Relaxed surfaces of TiSn3O8 (Immm)

Miller indices refer to the conventional cell with roughly a = 6.4 Å, b = 6.8 Å, c = 6.8 Å. A slab's termination, or an adsorbate's site, needn't be the most stable one. Unless it was free, the lattice is the bulk crystal's, which may come from another functional.

A (001) slab (32 O, 12 Sn and 4 Ti atoms), relaxed in r2SCAN:
48
Lattice="6.2909 0 0 0 6.6691 0 0 0 27.2688" pbc="T T F"
O 1.485 0 7.287
O 4.806 0 7.287
Ti 0 0 8.282
O 3.145 2.088 8.399
O 3.145 4.581 8.399
Sn 3.145 0 8.46
O 0 2.06 8.479
O 0 4.609 8.479
Sn 1.564 3.335 8.777
Sn 4.726 3.335 8.777
O 1.577 0 9.828
O 4.714 0 9.828
O 1.64 3.335 10.757
O 4.651 3.335 10.757
Sn 1.585 0 11.833
Sn 4.706 0 11.833
O 0 1.314 11.94
O 0 5.355 11.94
O 3.145 1.353 12
Sn 0 3.335 12.048
O 3.145 5.316 12
Ti 3.145 3.335 12.145
O 1.639 3.335 13.312
O 4.652 3.335 13.312
O 1.507 0 13.957
O 4.784 0 13.957
Ti 0 0 15.124
Sn 3.145 0 15.221
O 0 1.982 15.269
O 3.145 2.02 15.328
O 3.145 4.649 15.328
O 0 4.687 15.269
Sn 1.56 3.335 15.436
Sn 4.73 3.335 15.436
O 1.506 0 16.512
O 4.785 0 16.512
O 1.568 3.335 17.441
O 4.723 3.335 17.441
Sn 1.581 0 18.492
Sn 4.71 0 18.492
O 3.145 1.274 18.79
Sn 0 3.335 18.809
O 3.145 5.395 18.79
O 0 1.246 18.87
O 0 5.423 18.87
Ti 3.145 3.335 18.986
O 1.66 3.335 19.982
O 4.63 3.335 19.982

A (010) slab (32 O, 12 Sn and 4 Ti atoms), relaxed in r2SCAN:
48
Lattice="6.2909 0 0 0 6.6813 0 0 0 27.3748" pbc="T T F"
O 3.145 0 7.207
O 0 0 7.271
Sn 1.595 0 8.41
Sn 4.696 0 8.41
O 1.634 2.123 8.575
O 4.657 2.123 8.575
O 1.634 4.558 8.575
O 4.657 4.558 8.575
Sn 0 3.341 8.817
Ti 3.145 3.341 8.914
O 0 0 9.946
O 3.145 0 9.868
O 3.145 3.341 10.722
O 0 3.341 10.803
Ti 0 0 11.794
Sn 3.145 0 11.878
O 1.508 1.286 11.968
O 4.783 1.286 11.968
O 1.508 5.395 11.968
O 4.783 5.395 11.968
Sn 1.566 3.341 12.158
Sn 4.725 3.341 12.158
O 0 3.341 13.443
O 3.145 3.341 13.4
O 3.145 0 13.932
O 0 0 13.975
Sn 1.58 0 15.217
Sn 4.711 0 15.217
O 1.637 2.055 15.407
O 4.653 2.055 15.407
O 1.637 4.627 15.407
O 4.653 4.627 15.407
Sn 0 3.341 15.497
Ti 3.145 3.341 15.581
O 3.145 0 16.572
O 0 0 16.653
O 3.145 3.341 17.429
O 0 3.341 17.507
Ti 0 0 18.46
Sn 3.145 0 18.558
O 1.512 1.218 18.799
O 4.779 1.218 18.799
O 1.512 5.464 18.799
O 4.779 5.464 18.799
Sn 1.551 3.341 18.965
Sn 4.74 3.341 18.965
O 3.145 3.341 20.104
O 0 3.341 20.168

A (011) slab (24 O, 9 Sn and 3 Ti atoms), relaxed in r2SCAN with the first 15 atoms held:
36
Lattice="5.6721 0 0 -2.1835 5.235 0 0 0 28.3451" pbc="T T F"
O 4.483 0.793 11.555
O 1.57 0.762 12.07
O 3.39 3.493 12.07
Ti 5.658 0.01 12.97
Sn 1.73 2.627 12.97
O 0.07 1.762 13.869
O 1.89 4.492 13.869
O 2.92 1.834 14.403
O -1.023 4.461 14.384
Sn 2.815 0.008 15.33
Sn 4.565 2.634 15.33
O 4.46 0.808 16.257
O 0.548 3.415 16.275
O 1.638 0.88 16.79
O 3.307 3.384 16.79
O 1.438 1.037 7.296
O 3.085 3.509 7.296
Ti 1.873 2.532 8.231
Sn 5.662 0.007 8.279
O -0.024 1.925 9.052
O 1.702 4.516 9.052
O 2.85 1.88 9.696
O -1.048 4.478 9.729
Sn 2.827 0.006 10.609
Sn 4.571 2.624 10.609
O 0.557 3.409 11.52
Sn 5.645 0.018 17.689
Ti 1.74 2.62 17.692
O 0.113 1.905 18.567
O 1.774 4.397 18.567
O 2.824 1.898 19.145
O -1.135 4.536 19.239
Sn -1.059 2.6 20.068
Sn 0.681 5.211 20.068
O 4.234 0.959 21.114
O 0.286 3.589 21.146
